Relaxed structures: amorphous Hf0.6Ba0.4O1.6 on 4H-SiC

The learned potential PET-MAD made the insulator by melting and quenching. DFT then relaxed each cell, the stacks only partly.

A cell of the glass alone (Ba15Hf22O59), relaxed in r2SCAN:
96
Lattice="11.988 0.0118 0.1358 0.0118 11.6163 -0.0559 0.1358 -0.0559 11.7728" pbc="T T T"
O 2.534 4.687 0.046
Hf 3.507 2.981 0.323
Hf 0.933 0.346 0.822
Hf 9.85 1.131 1.023
O 3.557 8.119 1.088
O 2.251 1.696 1.259
O 6.913 6.306 1.277
O 1.453 10.126 1.323
Hf 2.33 6.182 1.51
Hf 5.63 7.849 1.485
O 9.585 10.925 1.495
Hf 5.77 4.626 1.589
Ba 11.186 8.625 1.77
O 4.478 3.011 2.083
O 4.322 5.907 2.069
O 6.805 9.355 2.054
O 11.658 0.904 2.379
O 9.088 1.779 2.743
O 1.297 7.496 2.651
O 1.653 4.967 2.99
O 6.849 4.089 3.072
Ba 2.937 9.271 3.527
O 5.386 7.892 3.631
Hf 9.579 11.575 3.643
Ba 6.309 1.713 3.774
Ba 2.454 2.521 3.771
O 10.663 6.981 3.798
Ba 8.314 5.887 4
O 10.686 9.937 3.959
Hf 6.595 9.495 4.139
O 5.036 10.745 4.31
O 7.796 11.174 4.301
Ba 10.828 3.104 4.41
Hf 0.823 6.493 4.392
Ba 4.762 5.736 4.897
O 8.119 8.336 4.993
O 2.596 6.806 5.222
Hf 10.291 8.4 5.222
O 10.127 0.876 5.296
O 0.277 8.195 5.474
O 4.164 1.373 5.568
O 0.847 2.142 5.712
O 11.85 5.197 5.724
O 2.76 10.317 5.843
O 6.093 3.319 5.856
Ba 0.257 11.134 5.886
O 9.238 4.309 6.021
Hf 4.479 11.034 6.288
O 6.962 6.056 6.374
O 6.215 9.577 6.359
O 9.667 7.187 6.812
O 10.115 9.761 6.803
Hf 4.635 2.644 7.12
Hf 7.354 7.889 7.063
Hf 7.539 4.084 7.225
Ba 8.407 -0.027 7.256
Hf 10.554 5.398 7.257
Ba 2.17 8.206 7.404
O 2.889 3.522 7.47
Hf 1.025 2.575 7.565
O 4.789 0.892 8.057
O 8.053 2.349 8.061
O 3.962 10.128 8.225
O 11.381 1.272 8.283
O 11.799 4.062 8.289
O 0.325 9.761 8.324
O 5.742 3.873 8.389
O 5.795 7.557 8.369
O 1.822 0.88 8.544
O 8.873 5.022 8.538
Hf 10.424 8.778 8.537
O 11.58 6.902 8.623
O 8.401 8.406 8.749
Hf 3.37 0.05 9.521
O 6.504 10.647 9.528
Hf 11.946 11.462 9.493
Ba 4.252 5.528 9.604
Hf 5.277 9.118 9.582
O 10.128 10.584 9.558
Ba 9.996 2.958 9.783
O 3.298 7.978 9.901
Ba 6.49 1.758 10.066
O 3.893 1.672 10.59
Ba 8.157 6.43 10.56
Hf 11.706 6.578 10.605
O 1.62 10.888 10.605
O 10.438 8.031 10.811
O 4.075 10.313 10.945
O 10.567 5.193 11.192
O 6.103 8.175 11.249
Ba 8.198 10.032 11.294
O 11.592 0.949 11.398
O 8.604 1.346 11.479
O 5.492 3.886 11.504
Hf 2.608 9.028 11.456
O 1.236 7.201 11.711

A cell of the glass alone (Ba15Hf22O59), relaxed in r2SCAN:
96
Lattice="11.991 -0.0366 -0.0609 -0.0366 11.74 0.4587 -0.0609 0.4587 11.8397" pbc="T T T"
O 6.594 3.231 0.177
O 3.121 0.37 0.292
O 8.674 1.509 0.326
Hf 0.817 4.62 0.419
O 8.304 5.515 0.369
Hf 3.702 6.122 0.388
Hf 1.169 0.886 0.549
O 2.862 4.198 0.517
Ba 1.382 8.958 0.506
O 4.258 8.092 0.799
O 0.352 2.641 0.904
Hf 6.844 1.357 1.367
O 8.303 9.324 1.396
O 0.014 11.13 1.492
Hf 7.009 4.609 1.596
O 5.232 5.42 1.625
Ba 10.136 2.701 2.132
O 4.992 1.861 2.216
O 5.882 11.153 2.167
Ba 9.845 6.993 2.292
O 0.561 4.93 2.438
O 2.863 6.509 2.386
O 0.264 7.99 2.408
O 2.019 0.939 2.746
O 7.49 2.953 2.65
O 3.198 9.889 2.657
Hf 3.935 11.795 2.655
O 8.213 0.271 2.804
Ba 3.269 3.919 2.962
Hf 4.009 8.087 2.95
Hf 7.421 9.918 3.041
O 7.666 5.832 3.145
O 6.022 8.481 3.276
Hf 1.077 6.524 3.527
O 8.995 8.782 3.926
Ba 0.34 9.982 4.035
O 4.106 0.165 4.266
O 2.35 8.079 4.434
O 4.61 6.792 4.641
Hf 2.332 1.067 4.736
Hf 6.579 6.422 4.694
O 11.444 6.619 4.681
Hf 8.815 0.35 4.759
O 10.015 2.011 4.756
Ba 5.926 2.268 4.78
O 2.117 5.278 4.996
O 0.993 2.625 5.216
O 7.375 10.429 5.203
O 3.549 2.583 5.488
O 6.478 4.769 5.701
O 10.127 10.762 5.667
Hf 8.732 9.013 5.851
Hf 11.241 3.07 5.981
Hf 3.016 6.964 6.038
O 7.332 7.586 6.133
O 1.45 11.362 6.122
O 10.122 4.698 6.188
O 7.762 0.925 6.337
Ba 4.952 10.088 6.366
Hf 2.391 3.867 6.531
Hf 11.336 6.319 6.642
O 1.149 7.197 6.909
O 10.278 8.09 6.865
Ba 8.18 3.385 7.306
O 0.491 4.436 7.281
O 3.491 5.305 7.306
O 3.999 8.014 7.365
O 11.152 2.041 7.657
Ba 11.624 11.209 7.81
O 8.559 9.844 7.86
O 2.307 2.74 8.297
Ba 5.811 6.189 8.27
O 5.54 11.335 8.516
Hf 7.452 11.393 8.715
O 10.713 6.546 8.906
Hf 9.733 8.401 8.852
Hf 0.541 2.904 9.085
O 6.37 3.646 9.139
O 8.278 1.252 9.185
Ba 1.91 6.531 9.195
O 10.899 9.593 9.824
O 9.122 4.005 9.903
O 8.376 7.35 9.864
O 0.731 4.442 10.263
O 0.627 1.407 10.396
Hf 7.578 2.71 10.448
O 4.399 6.331 10.436
O 7.396 10.377 10.406
Hf 9.554 5.777 10.542
Ba 4.197 3.298 10.593
Ba 4.904 11.113 11.099
O 6.124 1.386 11.233
O 1.676 6.943 11.681
Ba 9.559 11.417 11.708
Ba 6.828 8.246 11.79
O 10.904 5.858 11.944

A cell of the glass alone (Ba15Hf22O59), relaxed in r2SCAN:
96
Lattice="12.0413 0.201 0.2459 0.201 11.9631 -0.2168 0.2459 -0.2168 11.7738" pbc="T T T"
Hf 6.627 3.597 0.087
Hf 11.891 9.082 0.105
O 1.397 4.556 0.336
O 11.018 3.291 0.544
Hf 8.658 9.707 0.636
O 1.87 8.962 0.691
O 4.479 11.781 0.824
O 3.69 6.345 0.928
O 6.635 9.557 0.994
O 4.855 3.899 1.237
Ba 10.186 0.697 1.378
O 10.118 8.425 1.372
Hf 4.488 1.824 1.554
O 7.5 4.503 1.648
O 11.775 10.448 1.616
Hf 2.531 7.615 1.926
Ba 10.535 5.904 1.951
O 8.959 10.58 2.413
Ba 1.877 11.34 2.628
O 6.158 2.031 2.74
O 1.101 6.532 2.79
O 3.202 1.761 3.02
O 3.993 8.234 3.025
Hf 10.637 9.709 3.129
Hf 7.85 3.177 3.161
Ba 5.456 5.815 3.335
O 9.277 1.866 3.527
Ba 1.776 3.983 3.461
Ba 6.043 9.819 3.68
O 9.144 4.706 3.826
O 0.562 9.093 3.798
O 11.434 11.771 3.893
O 10.447 7.626 4.008
Hf 0.225 7.2 4.559
O 3.892 4.616 4.714
O 6.939 3.791 4.827
O 7.454 8.026 4.887
O 12.18 2.678 4.954
Hf 10.632 1.578 5.088
O 10.001 9.937 5.139
O 1.887 11.073 5.136
Ba 4.818 2.37 5.181
O 0.994 5.596 5.461
Hf 8.609 4.662 5.749
Hf 11.976 10.642 5.74
Hf 9.162 8.18 5.755
O 4.796 10.432 5.874
O 9.674 3.13 6.257
O 9.717 6.261 6.348
O 11.854 8.483 6.445
O 11.042 0.432 6.685
Hf 2.963 10.362 6.655
Ba 3.256 5.738 7.026
Ba 11.864 4.157 7.222
O 2.809 8.425 7.305
O 0.839 10.258 7.358
O 7.427 5.113 7.462
O 8.531 8.792 7.618
O 4.843 3.494 7.706
Ba 6.071 9.673 7.921
Hf 0.792 8.285 8.067
O 3.327 11.487 8.224
O 0.995 6.247 8.394
Hf 6.439 3.955 8.691
O 9.419 11.479 8.924
O 7.05 2.157 9.01
Ba 9.215 6.375 8.965
O 10.912 8.367 8.967
Ba 11.812 0.399 9.176
Hf 9.452 9.562 9.33
Ba 4.39 1.482 9.377
O 6.6 11.557 9.534
O 9.876 1.997 9.575
O 1.049 2.945 9.644
O 11.013 4.873 9.942
O 2.974 5.205 9.937
O 1.041 9.118 9.908
Hf 8.062 0.807 10.149
Hf 0.924 5.282 10.159
O 5.523 4.37 10.506
O 8.129 4.447 10.498
O 5.241 9.446 10.492
O 8.294 8.445 10.569
Ba 2.885 10.564 10.68
Hf 9.919 3.411 10.824
O 10.505 9.982 11.14
Ba 5.99 7.335 11.427
Hf 1.16 2.382 11.481
Hf 6.235 10.878 11.471
O 0.862 0.453 11.582
O 6.074 1.478 11.592
Hf 3.654 4.421 11.636
O 8.277 11.316 11.555
O 3.268 2.296 11.724
O 12.315 6.867 11.652
O 8.557 2.135 11.808

A cell of the glass alone (Ba15Hf22O59), relaxed in r2SCAN:
96
Lattice="12.0754 0.0104 0.0043 0.0104 11.6008 -0.0473 0.0043 -0.0473 11.9211" pbc="T T T"
O 1.774 1.029 0.244
O 6.558 8.546 0.327
Ba 1.377 4.015 0.546
O 7.41 1.994 0.628
Hf 9.354 4.937 0.619
O 10.93 0.843 0.656
O 11.18 5.483 0.698
Hf 8.376 7.953 0.662
O 2.301 8.18 0.699
Hf 10.398 10.442 0.658
Hf 5.711 3.289 0.869
O 4.512 1.678 1.113
O 9.708 3.054 1.53
Ba 2.783 10.598 1.466
Ba 6.594 11.103 1.588
O 7.352 4.405 1.737
O 4.424 4.19 2.034
Ba 0.01 7.432 1.981
O 9.094 9.47 2.006
O 8.874 6.527 2.084
Ba 4.144 6.721 2.155
O 11.67 10.272 2.209
Hf 8.036 2.502 2.741
O 2.024 2.905 2.799
Ba 11.829 1.556 2.921
O 8.85 0.743 3.118
O 6.099 2.172 3.143
Hf 3.97 2.395 3.124
O 4.83 9.911 3.247
O 1.677 5.995 3.45
Hf 7.718 5.603 3.53
Hf 10.249 10.099 3.798
O 6.009 6.308 3.963
O 3.504 0.641 4.13
O 8.385 3.772 4.252
Hf 1.746 4.256 4.381
O 11.045 8.414 4.368
O 0.011 3.385 4.605
O 3.618 3.52 4.798
O 11.113 11.586 4.823
Hf 4.484 10.719 4.956
O 8.651 6.489 5.052
O 8.863 9.848 5.209
Ba 8.796 0.898 5.797
Ba 1.031 7.599 5.775
O 3.714 9.055 5.944
Ba 10.409 4.628 5.984
Hf 9.38 8.04 6.031
O 6.119 11.251 6.006
O 1.528 4.997 6.34
Ba 5.905 7.048 6.578
Ba 0.753 0.594 6.68
O 10.894 7.098 6.87
O 3.377 0.011 7.045
Ba 4.342 2.603 6.965
O 1.187 9.59 7.394
O 8.091 7.895 7.477
Hf 3.176 9.831 7.726
O 9.362 3.117 7.779
O 0.296 2.753 7.909
Hf 6.447 11.058 8.011
O 8.373 11.554 8.026
Hf 1.344 4.575 8.249
O 5.414 4.963 8.212
O 5.091 9.566 8.466
O 5.792 1.156 8.706
O 10.605 9.717 8.758
O 2.467 6.181 8.879
O 2.962 3.577 9.038
O 11.579 4.959 8.986
Hf 10.816 3.089 9.154
Ba 7.23 3.377 9.168
O 1.118 0.051 9.321
Ba 10.081 7.052 9.382
Hf 0.477 9.629 9.356
Hf 9.175 10.747 9.65
O 2.609 9.281 9.664
O 7.245 9.996 9.746
Hf 4.133 5.184 9.757
O 10.149 1.064 9.925
O 0.47 7.8 10.194
O 4.584 7.282 10.271
Ba 3.791 1.142 10.5
Hf 5.563 9.053 10.521
Hf 2.387 7.487 10.729
O 12.033 2.75 10.792
O 9.307 3.584 10.81
O 5.25 3.826 10.946
Hf 0.286 0.795 10.985
O 11.865 10.376 11.181
O 2.911 5.62 11.442
O 8.485 6.295 11.378
O 9.628 8.879 11.367
O 4.695 10.459 11.488
O 8.772 11.368 11.642
Hf 9.335 1.766 11.82

A cell of the glass alone (Ba15Hf22O59), relaxed in r2SCAN:
96
Lattice="11.8158 0.3187 -0.1473 0.3187 11.8431 0.1532 -0.1473 0.1532 12.0572" pbc="T T T"
O 9.695 3.502 -0.072
Hf 2.494 2.355 0.247
O 3.946 8.179 0.225
O 0.841 3.512 0.26
O 8.981 6.333 0.321
Ba 10.091 10.209 0.259
O 1.904 6.231 0.633
Ba 2.468 10.546 0.608
Hf 11.261 2.171 0.767
O 6.544 0.729 0.878
O 9.567 1.046 1.231
O 3.11 0.869 1.381
O 3.41 3.89 1.35
Hf 9.732 4.877 1.63
O 11.342 6.078 1.634
O 6.501 6.119 1.726
Hf 8.044 7.658 1.819
Hf 7.802 1.756 1.993
Hf 1.259 4.703 1.959
O 6.271 8.79 1.968
O 11.243 3.58 2.214
O 0.343 0.474 2.251
O 9.383 8.983 2.523
O 6.045 3.057 2.557
O 8.495 3.571 2.666
Ba 3.86 7.175 2.788
O 8.803 6.129 3.024
O 1.971 2.817 3.097
Ba 5.83 11.131 3.102
Hf 2.078 0.753 3.232
Hf 4.074 3.288 3.293
Hf 6.952 4.867 3.29
O 3.062 10.584 3.371
O 7.821 0.67 3.55
O 1.753 5.663 3.598
Ba 10.473 11.331 3.615
O 4.127 1.265 3.797
O 4.929 5.08 3.773
Ba 11.375 7.567 3.767
O 7.365 4.888 5.22
O 0.795 9.891 5.169
O 1.792 0.548 5.313
O 3.647 3.212 5.34
O 3.491 8.14 5.324
Hf 2.978 9.989 5.345
Ba 8.364 2.417 5.583
Ba 1.072 3.962 5.586
Hf 4.042 1.253 5.88
O 11.338 6.46 5.935
O 4.669 11.041 5.851
O 10.535 12.127 6.05
Ba 4.957 5.317 6.327
O 5.887 1.791 6.449
O 10.65 3.281 6.608
Hf 0.554 11.251 6.653
Ba 9.291 5.741 7.09
O 2.64 5.307 7.344
Ba 1.328 7.467 7.292
O 2.343 10.207 7.366
O 3.525 1.238 7.863
O 11.604 10.244 7.928
O 7.686 3.204 8.114
O 0.499 0.59 8.343
Hf 5.929 2.335 8.4
Hf 11.138 2.776 8.371
O 4.686 3.847 8.534
Ba 9.312 11.335 8.455
Ba 4.684 10.196 8.627
O 1.264 3.133 8.792
O 5.968 0.37 8.982
Hf 2.802 4.545 9.103
O 10.216 4.367 9.198
Hf 2.217 1.31 9.274
O 9.203 7.517 9.332
O 9.718 1.769 9.369
Hf 1.231 10.152 9.478
O 2.37 8.554 9.69
O 1.473 5.99 9.752
Hf 8.575 3.407 10.032
O 2.78 11.325 10.132
O 6.031 7.991 10.249
O 7.565 5.163 10.275
O 6.778 2.397 10.512
O 3.245 2.598 10.548
O 3.912 5.657 10.499
Hf 7.854 7.115 10.595
O 8.391 11.323 10.792
Ba 11.181 6.082 10.866
Hf 6.445 0.376 10.963
Hf 2.686 7.044 11.068
O 0.275 9.951 11.142
O 5.345 10.782 11.47
O 0.785 1.281 11.627
Ba 5.537 4.389 11.885
O 7.785 8.703 12.024
Hf 5.679 8.961 11.998

A cell of the glass alone (Ba15Hf22O59), relaxed in r2SCAN:
96
Lattice="12.145 0.2654 -0.3067 0.2654 11.8766 0.0602 -0.3067 0.0602 11.7289" pbc="T T T"
O 10.174 5.676 -0.154
O 9.312 10.523 -0.006
Hf 4.366 9.401 0.101
O 2.378 9.651 0.124
Hf 8.791 0.714 0.245
Ba 1.657 0.371 0.304
Hf 5.525 0.418 0.351
O 9.304 2.711 0.646
O 1.386 3.032 0.567
Ba 1.911 6.571 0.817
O 11.896 7.81 0.945
O 4.193 7.749 1.124
Hf 7.845 9.725 1.158
O 5.79 4.711 1.299
O 9.232 8.138 1.375
Hf 10.565 6.459 1.634
Hf 6.014 6.733 1.608
O 4.31 11.077 1.619
O 7.511 11.728 1.564
O 10.006 0.59 1.861
O 5.152 1.68 1.957
Ba 11.152 10.11 2.278
O 3.303 4.133 2.439
O 7.905 6.204 2.388
O 6.616 8.569 2.449
Hf 1.447 3.464 2.526
O 0.378 5.136 2.464
Hf 9.804 2.491 2.644
Hf 5.157 3.577 2.83
O 2.027 1.011 2.908
O 11.879 2.648 2.917
O 9.933 4.566 2.869
O 7.739 2.935 2.974
O 8.703 9.951 3.095
Hf 3.951 0.592 3.214
O 4.837 6.52 3.43
Hf 8.506 7.996 3.543
O 10.396 7.258 3.626
Ba 4.163 8.917 3.6
Hf 8.022 4.755 3.815
Ba 7.34 0.283 4.054
O 4.378 2.208 4.376
O 6.095 4.384 4.409
O 12.145 11.678 4.4
O 9.56 1.724 4.526
O 4.939 11.166 4.502
Hf 0.811 1.229 4.605
O 1.76 3.231 4.737
Ba 11.586 5.064 4.759
O 7.333 6.727 4.794
Hf 5.317 6.217 5.343
O 8.969 4.786 5.573
O 8.935 8.399 5.673
Hf 10.426 0.423 5.764
O 9.29 10.924 5.756
O 2.326 0.79 5.946
O 11.911 2.058 6.013
O 4.572 7.952 5.966
Hf 3.368 2.835 6.109
O 4.187 4.713 6.321
Hf 8.53 6.638 6.592
Ba 11.597 8.683 6.706
Ba 4.274 10.602 6.983
O 6.574 5.9 7.088
O 10.453 6.383 7.106
Hf 8.418 9.753 7.191
O 5.014 2.338 7.344
O 12.015 11.501 7.279
O 9.505 1.113 7.48
Ba 9.962 3.519 7.513
O 6.73 10.624 7.486
Hf 1.088 0.975 7.786
O 2.216 2.678 7.84
Hf 5.832 4.147 7.798
O 8.15 7.944 8.158
O 7.586 3.571 8.508
O 9.785 10.257 8.541
Ba 7.088 1.008 8.614
O 2.315 11.272 8.683
Hf 10.894 11.969 9.028
Ba 5.676 7.525 9.08
O 0.672 8.208 9.167
O -0.129 1.502 9.324
O 5.083 4.78 9.449
Hf 1.638 9.73 9.842
O 3.679 9.062 9.912
O 9.468 1.114 10.248
Ba 3.146 3.247 10.179
Ba 10.078 8.4 10.442
O 0 10.722 10.562
O 3.674 0.981 10.97
Ba 10.925 3.463 10.972
O 6.675 1.474 11.116
Ba 7.327 4.468 11.259
O 6.32 7.303 11.535
O 5.895 10.357 11.571

A periodic stack with two interfaces, and hydrogen caps where the channel is cut (Ba14C120H24Hf21O68Si120), relaxed in r2SCAN:
367
Lattice="9.2284 5.328 0 -9.2284 5.328 0 0 0 46.5919" pbc="T T T"
Si -1.483 2.667 0.004
Si -0.076 5.365 0.01
Si 6.2 5.38 0.036
Si 3.088 5.347 0.361
C -3.048 1.805 0.639
C 0.036 1.784 0.644
C -4.637 4.435 0.638
C -1.575 4.441 0.61
C 4.638 4.447 0.613
C 1.523 4.461 0.603
C 7.702 4.458 0.607
C -6.148 7.106 0.573
C -3.073 7.11 0.585
C -0.018 7.115 0.629
C 3.12 7.12 0.647
C 1.53 9.729 0.595
Si -3.066 1.787 2.516
Si 0.009 1.771 2.512
Si -4.616 4.439 2.505
Si -1.554 4.444 2.497
Si 1.529 4.441 2.544
Si 4.625 4.437 2.547
Si -6.15 7.095 2.483
Si -3.074 7.099 2.477
Si -0.013 7.112 2.497
Si -1.529 9.77 2.495
Si 1.532 9.758 2.485
Si 3.085 7.117 2.552
C -1.538 0.888 3.142
C 1.538 0.888 3.142
C -6.152 3.552 3.142
C -3.076 3.552 3.142
C 0 3.552 3.142
C 3.076 3.552 3.142
C 6.152 3.552 3.142
C -4.614 6.216 3.142
C -1.538 6.216 3.142
C 1.538 6.216 3.142
C 4.614 6.216 3.142
C 0 8.88 3.142
Si -1.538 0.888 5.036
Si 1.538 0.888 5.036
Si -6.152 3.552 5.036
Si -3.076 3.552 5.036
Si 0 3.552 5.036
Si 3.076 3.552 5.036
Si 6.152 3.552 5.036
Si -4.614 6.216 5.036
Si -1.538 6.216 5.036
Si 1.538 6.216 5.036
Si 4.614 6.216 5.036
Si 0 8.88 5.036
C -3.076 1.776 5.666
C 0 1.776 5.666
C 3.076 1.776 5.666
C -7.69 4.44 5.666
C -4.614 4.44 5.666
C -1.538 4.44 5.666
C 1.538 4.44 5.666
C 4.614 4.44 5.666
C 7.69 4.44 5.666
C -3.076 7.104 5.666
C 0 7.104 5.666
C 3.076 7.104 5.666
Si -3.076 1.776 7.554
Si 0 1.776 7.554
Si 3.076 1.776 7.554
Si -7.69 4.44 7.554
Si -4.614 4.44 7.554
Si -1.538 4.44 7.554
Si 1.538 4.44 7.554
Si 4.614 4.44 7.554
Si 7.69 4.44 7.554
Si -3.076 7.104 7.554
Si 0 7.104 7.554
Si 3.076 7.104 7.554
C 0 0 8.178
C -4.614 2.664 8.178
C -1.538 2.664 8.178
C 1.538 2.664 8.178
C 4.614 2.664 8.178
C -6.152 5.328 8.178
C -3.076 5.328 8.178
C 0 5.328 8.178
C 3.076 5.328 8.178
C 6.152 5.328 8.178
C -1.538 7.992 8.178
C 1.538 7.992 8.178
Si 0 0 10.071
Si -4.614 2.664 10.071
Si -1.538 2.664 10.071
Si 1.538 2.664 10.071
Si 4.614 2.664 10.071
Si -6.152 5.328 10.071
Si -3.076 5.328 10.071
Si 0 5.328 10.071
Si 3.076 5.328 10.071
Si 6.152 5.328 10.071
Si -1.538 7.992 10.071
Si 1.538 7.992 10.071
C -3.076 1.776 10.702
C 0 1.776 10.702
C 3.076 1.776 10.702
C -7.69 4.44 10.702
C -4.614 4.44 10.702
C -1.538 4.44 10.702
C 1.538 4.44 10.702
C 4.614 4.44 10.702
C 7.69 4.44 10.702
C -3.076 7.104 10.702
C 0 7.104 10.702
C 3.076 7.104 10.702
H -3.076 1.776 11.772
H 0 1.776 11.772
H 3.076 1.776 11.772
H -7.69 4.44 11.772
H -4.614 4.44 11.772
H -1.538 4.44 11.772
H 1.538 4.44 11.772
H 4.614 4.44 11.772
H 7.69 4.44 11.772
H -3.076 7.104 11.772
H 0 7.104 11.772
H 3.076 7.104 11.772
H -3.076 1.776 15.632
H 0 1.776 15.632
H 3.076 1.776 15.632
H -7.69 4.44 15.632
H -4.614 4.44 15.632
H -1.538 4.44 15.632
H 1.538 4.44 15.632
H 4.614 4.44 15.632
H 7.69 4.44 15.632
H -3.076 7.104 15.632
H 0 7.104 15.632
H 3.076 7.104 15.632
C -3.076 1.776 16.702
C 0 1.776 16.702
C 3.076 1.776 16.702
C -7.69 4.44 16.702
C -4.614 4.44 16.702
C -1.538 4.44 16.702
C 1.538 4.44 16.702
C 4.614 4.44 16.702
C 7.69 4.44 16.702
C -3.076 7.104 16.702
C 0 7.104 16.702
C 3.076 7.104 16.702
Si 0 0 17.333
Si -4.614 2.664 17.333
Si -1.538 2.664 17.333
Si 1.538 2.664 17.333
Si 4.614 2.664 17.333
Si -6.152 5.328 17.333
Si -3.076 5.328 17.333
Si 0 5.328 17.333
Si 3.076 5.328 17.333
Si 6.152 5.328 17.333
Si -1.538 7.992 17.333
Si 1.538 7.992 17.333
C 0 0 19.227
C -4.614 2.664 19.227
C -1.538 2.664 19.227
C 1.538 2.664 19.227
C 4.614 2.664 19.227
C -6.152 5.328 19.227
C -3.076 5.328 19.227
C 0 5.328 19.227
C 3.076 5.328 19.227
C 6.152 5.328 19.227
C -1.538 7.992 19.227
C 1.538 7.992 19.227
Si -3.076 1.776 19.85
Si 0 1.776 19.85
Si 3.076 1.776 19.85
Si -7.69 4.44 19.85
Si -4.614 4.44 19.85
Si -1.538 4.44 19.85
Si 1.538 4.44 19.85
Si 4.614 4.44 19.85
Si 7.69 4.44 19.85
Si -3.076 7.104 19.85
Si 0 7.104 19.85
Si 3.076 7.104 19.85
C -3.076 1.776 21.738
C 0 1.776 21.738
C 3.076 1.776 21.738
C -7.69 4.44 21.738
C -4.614 4.44 21.738
C -1.538 4.44 21.738
C 1.538 4.44 21.738
C 4.614 4.44 21.738
C 7.69 4.44 21.738
C -3.076 7.104 21.738
C 0 7.104 21.738
C 3.076 7.104 21.738
Si -1.538 0.888 22.369
Si 1.538 0.888 22.369
Si -6.152 3.552 22.369
Si -3.076 3.552 22.369
Si 0 3.552 22.369
Si 3.076 3.552 22.369
Si 6.152 3.552 22.369
Si -4.614 6.216 22.369
Si -1.538 6.216 22.369
Si 1.538 6.216 22.369
Si 4.614 6.216 22.369
Si 0 8.88 22.369
C -1.538 0.888 24.262
C 1.538 0.888 24.262
C -6.152 3.552 24.262
C -3.076 3.552 24.262
C 0 3.552 24.262
C 3.076 3.552 24.262
C 6.152 3.552 24.262
C -4.614 6.216 24.262
C -1.538 6.216 24.262
C 1.538 6.216 24.262
C 4.614 6.216 24.262
C 0 8.88 24.262
Si 1.541 9.751 24.818
Si -3.07 1.772 24.896
Si 0.002 1.786 24.872
Si 3.082 1.787 24.886
Si -4.62 4.446 24.878
Si -1.548 4.448 24.947
Si 1.539 4.448 24.913
Si 4.615 4.434 24.937
Si -3.076 7.102 24.935
Si -0.001 7.091 24.91
Si 3.077 7.092 24.881
Si -1.55 9.755 24.855
C 3.062 1.789 26.744
C -4.675 4.446 26.737
C 3.092 7.084 26.748
C 1.514 9.717 26.701
C -3.046 1.761 26.753
C 0.013 1.783 26.84
C 1.528 4.461 26.812
C 0.006 7.089 26.807
C -1.552 9.737 26.774
C 4.627 4.41 26.852
C -1.565 4.457 26.879
C -3.079 7.106 26.851
Si -0.011 10.63 26.975
Si -4.582 2.66 27.299
Si -6.239 5.347 27.324
Si 1.585 2.702 27.434
Si 3.103 5.32 27.423
Si 1.567 7.953 27.386
Si -1.575 2.67 27.517
Si -3.179 5.319 27.463
Si -0.005 5.338 27.515
Si 6.17 5.337 27.495
Si -4.65 7.94 27.521
Si -1.517 7.966 27.469
O -4.481 2.614 28.9
O -6.634 5.429 28.888
O 1.681 7.94 29.018
O -1.475 2.667 29.107
O 1.608 2.856 29.069
O -3.533 5.291 29.055
O 6.365 5.269 29.073
O 3.115 5.365 29.083
O -4.806 7.715 29.138
O -1.348 7.996 29.109
O 0.095 5.454 29.2
Hf 3.549 7.18 30.207
Ba 0.17 1.004 30.253
Hf -5.253 5.785 30.35
Hf 0.114 7.452 30.436
Hf 1.631 4.359 30.482
Ba 5.679 3.778 30.899
Ba -2.112 4.501 30.888
O -5.57 3.731 31.114
O 1.791 6.386 31.142
O 0.487 9.197 31.339
O 0.183 3.465 31.449
O 4.59 6.383 31.65
O -4.025 6.518 31.642
O -6.804 5.929 31.733
O -0.987 6.817 31.984
O 2.852 4.154 32.115
Hf 2.159 9.276 32.499
Hf 3.224 5.891 33.268
O 1.32 7.597 33.416
Ba -5.417 7.266 33.62
O 3.846 8.008 33.802
Ba -2.948 1.876 33.871
Hf -0.645 7.615 33.87
Ba 0.334 3.815 34.002
O 4.815 5.177 34.153
O -7.08 4.725 34.352
O -2.706 7.342 34.423
O -0.703 9.553 34.458
O 2.103 5.332 34.85
O 1.571 1.888 35.02
O -2.107 4.024 35.097
Hf -8.695 5.623 35.416
Hf -5.736 3.6 35.507
O -0.467 6.404 35.468
O -4.729 5.357 35.685
O -1.146 1.406 35.834
Hf -2.75 5.843 35.782
Ba 6.38 4.293 36.167
O -4.255 2.527 36.528
Hf 1.286 5.774 36.655
O 2.207 7.867 36.708
O 0.508 3.91 36.89
Hf -1.325 3.149 37.038
O -7.943 5.082 37.138
O -3.265 7.318 37.235
Ba 3.034 1.945 37.384
O -1.958 5.057 37.595
O 2.99 5.396 37.655
Hf 3.954 7.096 38.077
O -1.115 8.911 38.239
O 0.394 6.761 38.313
Hf 0.939 8.794 38.377
Hf -1.677 6.91 38.516
O -1.412 2.352 38.778
O 2.962 8.469 39.274
O 5.062 6.231 39.36
O -6.321 6.342 39.623
O 0.76 9.512 40.229
Ba 7.229 5.351 40.345
O -2.014 6.44 40.292
Ba -1.27 3.918 40.744
Hf -6.638 4.84 40.854
Ba 3.176 6.552 41.309
Ba 3.321 2.636 41.464
O -4.991 5.78 42.114
O 5.808 3.401 42.16
O -7.726 5.907 42.272
O 0.672 6.155 42.324
O 0.752 3.356 42.436
O 3.032 8.777 42.352
O -1.262 1.466 42.478
O 5.344 6.093 42.516
O -3.162 3.708 42.666
Ba -2.275 6.534 42.961
Ba 0.451 8.727 43.237
O 3.173 4.747 43.344
Hf 0.417 1.618 43.542
Hf -2.85 2.028 43.628
Hf -4.923 4.473 43.588
Hf 1.2 4.862 43.631
Hf 5.119 4.381 43.654
O 0.097 0.128 44.932
O -4.464 2.699 44.924
O 1.47 2.824 44.928
O 4.675 2.852 44.924
O -6.199 5.224 44.94
O -3.378 5.293 44.922
O -1.52 8.104 44.891
O -1.365 2.546 44.963
O -0.172 5.3 44.99
O 6.172 5.521 44.984
O 1.69 7.6 44.981
Si -3.138 5.331 46.527
Si 1.543 7.92 46.538
Si -4.6 7.981 46.531
Si -1.538 8.016 46.494
Si -4.571 2.686 46.574
Si 1.548 2.671 46.561
Si -9.205 5.338 46.563
Si -6.175 5.299 46.56
